Relaxed crystal structures

PH4Br (P4/nmm), relaxed in r2SCAN+rVV10:
{"group": "P4/nmm", "origin": 2, "cell": {"a": 5.921, "c": 4.353}, "sites": [["P", "2a", 0.75, 0.25, 0], ["H", "8i", 0.25, 0.5579, 0.1895], ["Br", "2c", 0.25, 0.25, 0.6145]]}

SbPO4 (P4/nmm), relaxed in r2SCAN+rVV10:
{"group": "P4/nmm", "origin": 2, "cell": {"a": 6.234, "c": 4.29}, "sites": [["P", "2a", 0.75, 0.25, 0], ["O", "8i", 0.25, 0.5485, 0.2091], ["Sb", "2c", 0.25, 0.25, -0.0148]]}

LiBrF4 (P4/nmm), relaxed in r2SCAN+rVV10:
{"group": "P4/nmm", "origin": 2, "cell": {"a": 6.967, "c": 3.777}, "sites": [["Li", "2a", 0.75, 0.25, 0], ["F", "8i", 0.25, 0.523, 0.2628], ["Br", "2c", 0.25, 0.25, 0.257]]}

LiBrF4 (P4/nmm), relaxed in r2SCAN:
{"group": "P4/nmm", "origin": 2, "cell": {"a": 6.885, "c": 4.248}, "sites": [["Li", "2a", 0.75, 0.25, 0], ["F", "8i", 0.25, 0.5266, 0.2488], ["Br", "2c", 0.25, 0.25, 0.2445]]}

PBr5 (P4/nmm), relaxed in r2SCAN+rVV10:
{"group": "P4/nmm", "origin": 2, "cell": {"a": 8.704, "c": 5.366}, "sites": [["P", "2a", 0.75, 0.25, 0], ["Br", "8i", 0.25, 0.5449, 0.2322], ["Br", "2c", 0.25, 0.25, 0.5675]]}

PBr5 (Pmmn), relaxed in r2SCAN+rVV10:
{"group": "Pmmn", "origin": 2, "cell": {"a": 7.605, "b": 9.416, "c": 5.582}, "sites": [["P", "2b", 0.25, 0.75, 0.1093], ["Br", "4e", 0.25, 0.5574, 0.3253], ["Br", "4f", 0.5229, 0.25, 0.1291], ["Br", "2a", 0.25, 0.25, 0.5415]]}

PCl5 (P4/nmm), relaxed in r2SCAN+rVV10:
{"group": "P4/nmm", "origin": 2, "cell": {"a": 7.967, "c": 5.041}, "sites": [["P", "2a", 0.75, 0.25, 0], ["Cl", "8i", 0.25, 0.5489, 0.227], ["Cl", "2c", 0.25, 0.25, 0.5998]]}

PBrCl4 (P4/nmm), relaxed in r2SCAN+rVV10:
{"group": "P4/nmm", "origin": 2, "cell": {"a": 8.033, "c": 5.142}, "sites": [["P", "2a", 0.75, 0.25, 0], ["Cl", "8i", 0.25, 0.5512, 0.2252], ["Br", "2c", 0.25, 0.25, 0.6195]]}

AsCl5 (P4/nmm), relaxed in r2SCAN+rVV10:
{"group": "P4/nmm", "origin": 2, "cell": {"a": 8.277, "c": 5.071}, "sites": [["As", "2a", 0.75, 0.25, 0], ["Cl", "8i", 0.25, 0.5399, 0.2403], ["Cl", "2c", 0.25, 0.25, 0.5758]]}

NaBF4 (P4/nmm), relaxed in r2SCAN+rVV10:
{"group": "P4/nmm", "origin": 2, "cell": {"a": 6.269, "c": 4.019}, "sites": [["B", "2a", 0.75, 0.25, 0], ["F", "8i", 0.25, 0.567, 0.199], ["Na", "2c", 0.25, 0.25, 0.4513]]}

BaSO4 (P4/nmm), relaxed in r2SCAN+rVV10:
{"group": "P4/nmm", "origin": 2, "cell": {"a": 6.395, "c": 4.14}, "sites": [["S", "2a", 0.75, 0.25, 0], ["O", "8i", 0.25, 0.5597, 0.2021], ["Ba", "2c", 0.25, 0.25, 0.6653]]}
